Relaxed point defects in Ca3P2O8 (P-1)

Each is one defect in a periodic cell, named by the atoms that it adds and removes. Nearby atoms may have rearranged, and its site needn't be the most stable one. Unless it was free, the lattice is the bulk crystal's, which may come from another functional.

One O vacancy (Ca24O63P16, charge +2), loosely relaxed in r2SCAN:
103
Lattice="-5.4941 9.1088 0.0013 -0.1281 -0.1909 -11.2549 -7.6752 -9.1084 0.0006" pbc="T T T"
O -5.398 -0.765 -11.204
O -11.93 -0.745 -11.224
O -3.405 1.366 -10.699
O -9.979 1.457 -10.741
O -7.38 -3.332 -10.53
O -4.045 5.2 -10.417
Ca -6.785 -7.618 -10.322
O -4.922 -3.97 -10.329
O -6.544 5.799 -10.327
Ca -5.684 1.472 -10.17
P -8.733 0.813 -10.118
P -2.121 0.796 -10.088
Ca -9.305 -4.965 -9.84
Ca -8.232 4.065 -9.849
P -6.315 -3.973 -9.649
P -5.355 5.158 -9.594
O -6.818 -5.383 -9.283
Ca -11.034 -1.637 -9.258
Ca -4.365 -1.627 -9.287
O -7.941 1.842 -9.266
O -1.333 1.871 -9.296
O -9.055 -0.372 -9.185
O -5.789 3.747 -9.161
O -2.386 -0.382 -9.122
O -9.456 -3.03 -8.386
O -6.108 -3.182 -8.337
O -5.06 5.968 -8.307
O -12.466 -0.19 -7.954
O -5.884 -0.213 -7.944
O -9.277 3.882 -7.758
O -2.693 3.885 -7.756
O -3.191 -2.77 -7.692
Ca -7.684 -1.685 -7.603
O -10.829 1.616 -7.5
O -4.239 1.565 -7.521
Ca -6.604 7.471 -7.501
P -9.755 -3.944 -7.162
Ca -6.323 -5.335 -7.054
Ca -4.998 3.806 -6.978
P -11.929 0.769 -6.861
Ca -8.62 1.684 -6.917
Ca -2.073 1.754 -6.907
P -8.719 5.028 -6.939
P -5.349 0.753 -6.844
O -8.364 -4.23 -6.551
O -7.503 -7.303 -6.393
O -6.385 1.807 -6.381
O -7.351 4.737 -6.363
O -10.696 -3.285 -6.191
O -8.337 -0.332 -5.808
O -4.319 -3.949 -5.741
O -1.815 -0.275 -5.746
O -11.489 0.036 -5.592
O -4.9 0.017 -5.575
O -2.639 2.989 -5.04
O -6.933 -2.158 -4.89
O -9.253 2.787 -4.918
O -5.858 7.018 -4.901
O -4.994 3.858 -4.691
O -6.074 -5.368 -4.642
P -4.575 -5.12 -4.569
P -7.964 -1.059 -4.509
P -1.454 -1.066 -4.485
Ca -11.306 -1.996 -4.416
Ca -8.403 -4.054 -4.251
Ca -4.799 -1.825 -4.175
P -3.589 3.647 -4.068
Ca -7.012 5.037 -4.124
O -2.594 -1.956 -3.98
Ca -6.979 -7.663 -3.949
O -9.139 -1.807 -3.895
Ca -5.692 1.504 -3.822
O -10.701 -4.14 -3.519
O -4.108 -4.377 -3.355
O -7.401 -0.092 -3.42
O -0.99 -0.128 -3.337
O -8.327 -6.195 -2.823
O -3.87 2.766 -2.825
O -7.166 2.903 -2.736
O -4.38 0.085 -2.289
O -11.132 0.467 -2.25
O -7.523 -3.924 -2.09
O -11.827 -1.959 -1.995
O -5.274 -2.156 -1.852
Ca -8.872 1.243 -1.907
Ca -2.381 1.335 -1.862
O -6.367 5.162 -1.942
P -7.996 -5.308 -1.6
P -6.923 3.783 -1.485
Ca -3.936 4.728 -1.366
Ca -5.048 -4.36 -1.28
P -11.076 -0.785 -1.321
P -4.462 -1.001 -1.192
O -9.606 -1.073 -1.056
Ca -7.447 -1.676 -1.002
Ca -6.328 7.431 -0.906
O -6.824 -5.913 -0.812
O -9.309 -5.221 -0.792
O -8.309 3.9 -0.816
O -3.082 -1.451 -0.744
O -5.863 3.2 -0.567
O -7.659 0.606 -0.023
O -1.075 0.574 -0.015

One O vacancy (Ca24O63P16), loosely relaxed in r2SCAN:
103
Lattice="-5.4941 9.1088 0.0013 -0.1281 -0.1909 -11.2549 -7.6752 -9.1084 0.0006" pbc="T T T"
O -12.1 -0.761 -11.246
O -7.435 -3.373 -10.575
O -3.535 1.282 -10.632
O -10.094 1.39 -10.638
O -6.358 5.728 -10.581
O -4.987 -4.043 -10.394
O -3.895 5.079 -10.435
Ca -6.862 -7.626 -10.196
Ca -5.792 1.498 -10.232
P -2.193 0.805 -10.073
P -8.778 0.85 -10.069
Ca -9.301 -4.896 -9.869
Ca -8.233 4.218 -9.865
P -6.351 -3.954 -9.67
P -5.254 5.141 -9.705
Ca -10.928 -1.597 -9.389
Ca -4.352 -1.563 -9.397
O -7.98 1.942 -9.313
O -1.409 1.929 -9.349
O -6.853 -5.322 -9.165
O -5.738 3.765 -9.205
O -8.982 -0.321 -9.091
O -2.366 -0.333 -9.048
O -4.995 6.032 -8.467
O -9.426 -2.955 -8.378
O -6.094 -3.044 -8.448
O -2.867 -2.937 -8.378
O -5.856 -0.114 -7.957
O -12.415 -0.135 -7.949
O -2.594 3.933 -7.733
O -9.227 3.967 -7.721
Ca -7.638 -1.618 -7.5
O -4.199 1.651 -7.454
Ca -6.524 7.447 -7.493
O -10.768 1.644 -7.429
P -9.711 -3.866 -7.15
P -8.625 5.259 -7.149
Ca -6.076 -5.208 -6.973
Ca -4.942 3.911 -7.018
Ca -2.018 1.75 -6.901
P -11.905 0.819 -6.825
P -5.333 0.834 -6.837
Ca -8.614 1.864 -6.799
O -7.207 5.024 -6.575
O -8.315 -4.066 -6.527
O -7.474 -7.247 -6.403
O -6.376 1.888 -6.391
O -10.711 -3.239 -6.207
O -4.073 -3.205 -6.162
O -1.825 -0.328 -5.687
O -8.389 -0.248 -5.685
O -4.925 0.074 -5.565
O -11.501 0.068 -5.549
O -2.604 2.994 -5.057
O -9.165 3.201 -4.989
O -6.918 -2.06 -4.872
O -5.82 6.997 -4.866
O -6.146 -5.268 -4.71
O -4.978 3.865 -4.725
Ca -11.275 -1.979 -4.357
Ca -4.698 -1.96 -4.367
P -1.395 -1.083 -4.42
P -7.968 -1.015 -4.423
Ca -7.167 4.929 -4.301
Ca -8.29 -4.103 -4.248
P -3.575 3.649 -4.106
P -4.697 -5.229 -4.038
Ca -6.724 -7.594 -3.783
O -2.511 -1.948 -3.814
O -9.091 -1.841 -3.797
Ca -5.67 1.444 -3.768
O -10.673 -4.156 -3.534
O -7.439 -0.063 -3.305
O -0.891 -0.122 -3.3
O -3.872 2.747 -2.874
O -8.312 -6.258 -2.766
O -10.447 2.85 -2.83
O -7.182 2.892 -2.794
O -4.323 0.061 -2.267
O -10.895 0.145 -2.209
O -6.422 5.157 -2.084
O -7.571 -3.978 -2.04
O -5.268 -2.208 -1.966
O -11.881 -2.114 -1.929
Ca -2.365 1.345 -1.912
Ca -8.951 1.44 -1.909
P -6.932 3.799 -1.564
P -8.072 -5.348 -1.539
Ca -3.966 4.707 -1.392
Ca -5.135 -4.457 -1.329
P -4.514 -1.067 -1.23
P -11.093 -0.998 -1.195
Ca -6.419 7.421 -1.053
Ca -7.518 -1.67 -1.035
O -9.435 -5.267 -0.822
O -8.296 3.899 -0.849
O -5.845 3.209 -0.672
O -6.987 -5.923 -0.63
O -9.773 -1.514 -0.618
O -3.192 -1.533 -0.624
O -5.425 -0.636 -0.052
O -7.771 0.633 -0.028
O -1.196 0.575 -0.028

One O vacancy (Ca24O63P16, charge -2), loosely relaxed in r2SCAN:
103
Lattice="-5.4941 9.1088 0.0013 -0.1281 -0.1909 -11.2549 -7.6752 -9.1084 0.0006" pbc="T T T"
O -5.373 -0.852 -11.106
O -10.012 1.307 -10.806
O -3.49 1.523 -10.591
O -6.316 5.659 -10.578
O -7.433 -3.327 -10.549
O -5.005 -4.077 -10.36
O -3.878 5.052 -10.434
P -8.706 0.799 -10.188
Ca -5.73 1.449 -10.245
P -2.2 0.87 -10.084
Ca -6.699 -7.64 -9.938
Ca -8.196 4.213 -9.868
Ca -9.282 -4.932 -9.846
Ca -10.867 -1.669 -9.659
P -5.233 5.059 -9.679
P -6.365 -3.932 -9.638
O -8.987 -7.191 -9.374
O -7.967 1.911 -9.407
O -5.704 3.651 -9.259
Ca -4.303 -1.622 -9.156
O -8.903 -0.358 -9.197
O -6.913 -5.256 -9.092
O -2.461 -0.244 -9.052
O -9.484 -2.952 -8.375
O -6.089 -3.015 -8.424
O -2.67 -3.008 -8.357
O -5.014 5.862 -8.399
O -5.778 -0.202 -7.861
O -9.201 3.946 -7.762
O -2.554 3.904 -7.713
Ca -6.222 7.744 -7.684
O -11.114 1.715 -7.612
Ca -7.677 -1.655 -7.484
O -4.195 1.64 -7.271
P -9.746 -3.858 -7.146
P -8.534 5.201 -7.148
Ca -8.851 1.717 -6.963
Ca -5.023 3.859 -7.004
Ca -6.066 -5.179 -6.877
P -12.284 0.911 -6.854
Ca -1.907 1.775 -6.841
P -5.379 0.822 -6.748
O -8.346 -3.955 -6.494
O -6.528 1.818 -6.493
O -7.222 4.818 -6.456
O -10.783 -3.305 -6.199
O -4.03 -3.208 -6.24
O -7.4 -6.886 -5.99
O -8.505 -0.275 -5.696
O -1.823 -0.282 -5.686
O -11.639 0.107 -5.64
O -5.033 0.119 -5.418
O -9.571 2.957 -5.162
O -2.543 3.01 -4.983
O -6.912 -1.992 -4.927
O -5.84 7.028 -4.773
O -4.98 3.777 -4.721
O -6.077 -4.767 -4.568
Ca -11.265 -1.892 -4.474
P -8.006 -1.024 -4.45
Ca -4.713 -2.075 -4.393
P -1.415 -1.019 -4.416
Ca -8.348 -4.157 -4.229
Ca -7.117 5.087 -4.226
P -4.745 -5.345 -4.075
P -3.578 3.641 -4.088
Ca -6.789 -7.647 -3.852
O -9.081 -1.915 -3.826
O -2.559 -1.824 -3.795
Ca -5.657 1.414 -3.603
O -3.897 -4.194 -3.51
O -10.727 -4.139 -3.534
O -7.516 -0.06 -3.322
O -0.902 -0.045 -3.305
O -10.555 2.852 -2.855
O -3.854 2.753 -2.836
O -7.254 2.878 -2.825
O -8.231 -6.225 -2.735
O -10.861 0.05 -2.525
O -4.273 0.127 -2.067
O -7.505 -3.951 -2.022
O -11.89 -2.165 -2.041
O -6.41 5.109 -2.039
O -5.325 -2.105 -1.896
Ca -9.017 1.395 -1.938
Ca -2.291 1.402 -1.942
P -6.953 3.746 -1.575
P -7.992 -5.322 -1.5
P -11.099 -0.995 -1.416
Ca -3.973 4.687 -1.39
Ca -5.043 -4.385 -1.337
Ca -7.515 -1.702 -1.064
P -4.451 -1.075 -1.117
Ca -6.362 7.459 -0.955
O -9.379 -5.218 -0.825
O -9.766 -1.456 -0.808
O -8.295 3.849 -0.824
O -3.146 -1.711 -0.663
O -5.857 3.097 -0.736
O -6.93 -5.884 -0.568
O -11.973 -0.466 -0.277
O -1.322 0.534 -0.069
O -7.671 0.586 -0.129

One O vacancy (Ca24O63P16, charge -1, atomic moments summing to 0.3 μB), loosely relaxed in r2SCAN:
103
Lattice="-5.4941 9.1088 0.0013 -0.1281 -0.1909 -11.2549 -7.6752 -9.1084 0.0006" pbc="T T T"
O -5.397 -0.831 -11.124
O -10.02 1.323 -10.784
O -3.475 1.499 -10.551
O -6.31 5.706 -10.583
O -7.443 -3.345 -10.543
O -5.003 -4.07 -10.381
O -3.868 5.079 -10.435
P -8.715 0.806 -10.168
Ca -5.728 1.468 -10.237
P -2.182 0.851 -10.055
Ca -6.706 -7.589 -10.013
Ca -8.191 4.223 -9.881
Ca -9.279 -4.947 -9.843
P -5.227 5.107 -9.689
P -6.358 -3.945 -9.649
Ca -10.849 -1.686 -9.641
O -7.962 1.919 -9.402
O -8.965 -7.213 -9.334
Ca -4.324 -1.619 -9.195
O -8.936 -0.335 -9.159
O -5.707 3.712 -9.247
O -6.882 -5.287 -9.112
O -2.434 -0.272 -9.028
O -9.46 -2.953 -8.377
O -6.082 -3.041 -8.426
O -2.695 -2.996 -8.364
O -4.99 5.948 -8.426
O -5.787 -0.191 -7.88
O -9.205 3.94 -7.774
O -11.112 1.584 -7.651
O -2.574 3.916 -7.717
Ca -6.344 7.653 -7.617
Ca -7.645 -1.668 -7.462
O -4.203 1.653 -7.309
P -8.552 5.2 -7.157
P -9.736 -3.857 -7.148
Ca -8.82 1.707 -6.972
Ca -5.018 3.876 -7.009
Ca -6.055 -5.218 -6.903
P -12.239 0.844 -6.797
P -5.38 0.832 -6.771
Ca -1.954 1.789 -6.843
O -8.338 -3.994 -6.502
O -6.518 1.839 -6.505
O -7.219 4.848 -6.484
O -10.761 -3.272 -6.208
O -4.043 -3.215 -6.243
O -7.411 -6.984 -6.038
O -8.485 -0.27 -5.703
O -1.844 -0.273 -5.704
O -11.539 0.104 -5.591
O -5.023 0.127 -5.447
O -9.587 2.955 -5.199
O -2.544 3.025 -4.997
O -6.919 -1.997 -4.92
O -5.845 7.047 -4.844
O -4.973 3.801 -4.728
O -6.106 -4.815 -4.6
Ca -4.713 -2.056 -4.399
Ca -11.269 -1.922 -4.429
P -8.003 -1.009 -4.446
P -1.418 -1.013 -4.437
Ca -8.342 -4.125 -4.224
Ca -7.126 5.075 -4.24
P -4.758 -5.356 -4.103
P -3.575 3.651 -4.092
Ca -6.773 -7.656 -3.814
O -9.084 -1.885 -3.809
O -2.545 -1.829 -3.805
Ca -5.65 1.418 -3.62
O -3.922 -4.194 -3.546
O -10.72 -4.13 -3.532
O -7.505 -0.044 -3.325
O -0.892 -0.047 -3.329
O -10.546 2.843 -2.877
O -3.849 2.76 -2.844
O -7.238 2.889 -2.827
O -8.233 -6.229 -2.739
O -10.862 0.077 -2.407
O -4.265 0.132 -2.078
O -7.513 -3.954 -2.017
O -11.9 -2.147 -2.019
O -6.418 5.128 -2.046
O -5.335 -2.097 -1.907
Ca -8.998 1.42 -1.925
Ca -2.296 1.414 -1.913
P -6.949 3.76 -1.578
P -7.995 -5.327 -1.504
Ca -5.037 -4.376 -1.362
Ca -3.968 4.696 -1.389
P -11.108 -1.006 -1.342
Ca -7.526 -1.706 -1.06
P -4.466 -1.065 -1.125
Ca -6.396 7.445 -1.006
O -9.378 -5.241 -0.816
O -8.297 3.853 -0.834
O -3.167 -1.703 -0.651
O -9.789 -1.506 -0.729
O -5.855 3.127 -0.723
O -6.925 -5.892 -0.578
O -11.987 -0.513 -0.183
O -7.693 0.569 -0.106
O -1.297 0.527 -0.039

One O vacancy (Ca24O63P16, charge +1, atomic moments summing to 0.6 μB), loosely relaxed in r2SCAN:
103
Lattice="-5.4941 9.1088 0.0013 -0.1281 -0.1909 -11.2549 -7.6752 -9.1084 0.0006" pbc="T T T"
O -12.076 -0.775 -11.222
O -7.865 0.424 -11.222
O -3.535 1.244 -10.67
O -10.08 1.394 -10.673
O -7.412 -3.37 -10.614
O -6.387 5.773 -10.52
O -4.97 -4.016 -10.374
O -3.911 5.119 -10.437
Ca -6.873 -7.64 -10.209
Ca -5.784 1.529 -10.203
P -2.189 0.8 -10.085
P -8.777 0.873 -10.054
Ca -9.304 -4.887 -9.874
Ca -8.233 4.27 -9.829
P -6.351 -3.937 -9.677
P -5.259 5.166 -9.687
Ca -4.357 -1.538 -9.462
O -1.43 1.935 -9.355
Ca -10.934 -1.58 -9.337
O -7.998 1.993 -9.316
O -6.856 -5.312 -9.196
O -5.737 3.784 -9.203
O -2.364 -0.342 -9.066
O -9.012 -0.249 -9.024
O -6.112 -3.032 -8.452
O -9.4 -2.95 -8.379
O -4.983 6.035 -8.434
O -2.974 -2.881 -8.267
O -5.881 -0.075 -8.001
O -12.435 -0.119 -7.917
O -2.572 3.94 -7.729
O -9.242 3.963 -7.687
Ca -7.629 -1.607 -7.486
O -4.209 1.683 -7.523
Ca -6.552 7.447 -7.506
O -10.808 1.678 -7.39
P -9.677 -3.865 -7.152
P -8.668 5.252 -7.078
Ca -6.126 -5.192 -7.016
Ca -4.928 3.934 -7.029
P -5.351 0.888 -6.895
Ca -2.037 1.739 -6.907
Ca -8.612 1.799 -6.927
P -11.931 0.832 -6.79
O -7.229 5.045 -6.553
O -8.276 -4.072 -6.535
O -6.39 1.943 -6.452
O -7.507 -7.247 -6.35
O -10.653 -3.231 -6.188
O -4.123 -3.318 -6.024
O -1.857 -0.364 -5.667
O -8.367 -0.235 -5.674
O -4.94 0.142 -5.616
O -11.514 0.078 -5.517
O -2.588 2.991 -5.053
O -9.094 3.084 -4.978
O -6.899 -2.051 -4.857
O -5.799 6.992 -4.853
O -6.094 -5.287 -4.721
O -4.962 3.852 -4.735
Ca -11.257 -1.982 -4.358
Ca -4.67 -1.795 -4.417
P -1.406 -1.123 -4.411
P -7.955 -1.008 -4.414
Ca -8.351 -4.084 -4.255
Ca -7.035 4.949 -4.297
P -4.695 -5.46 -4.114
P -3.563 3.634 -4.101
O -2.503 -2.017 -3.812
O -9.08 -1.834 -3.79
Ca -5.702 1.485 -3.792
Ca -6.83 -7.707 -3.735
O -10.676 -4.164 -3.527
O -0.922 -0.157 -3.284
O -7.426 -0.065 -3.285
O -3.878 2.737 -2.873
O -8.339 -6.277 -2.778
O -10.404 2.865 -2.796
O -7.209 2.922 -2.781
O -4.331 -0.008 -2.392
O -10.929 0.183 -2.195
O -7.556 -4.01 -2.072
O -6.401 5.169 -2.058
O -5.189 -2.305 -2.038
O -11.854 -2.105 -1.923
Ca -2.41 1.313 -1.885
Ca -8.922 1.379 -1.84
P -8.078 -5.368 -1.555
P -6.938 3.817 -1.544
Ca -3.966 4.703 -1.386
Ca -5.169 -4.487 -1.251
P -4.494 -1.112 -1.317
P -11.08 -0.982 -1.189
Ca -7.498 -1.694 -1.085
Ca -6.389 7.426 -1.028
O -9.428 -5.257 -0.824
O -8.3 3.938 -0.828
O -6.985 -5.954 -0.66
O -3.162 -1.5 -0.679
O -5.857 3.207 -0.659
O -9.732 -1.453 -0.65
O -5.434 -0.682 -0.168
O -1.167 0.584 -0.028
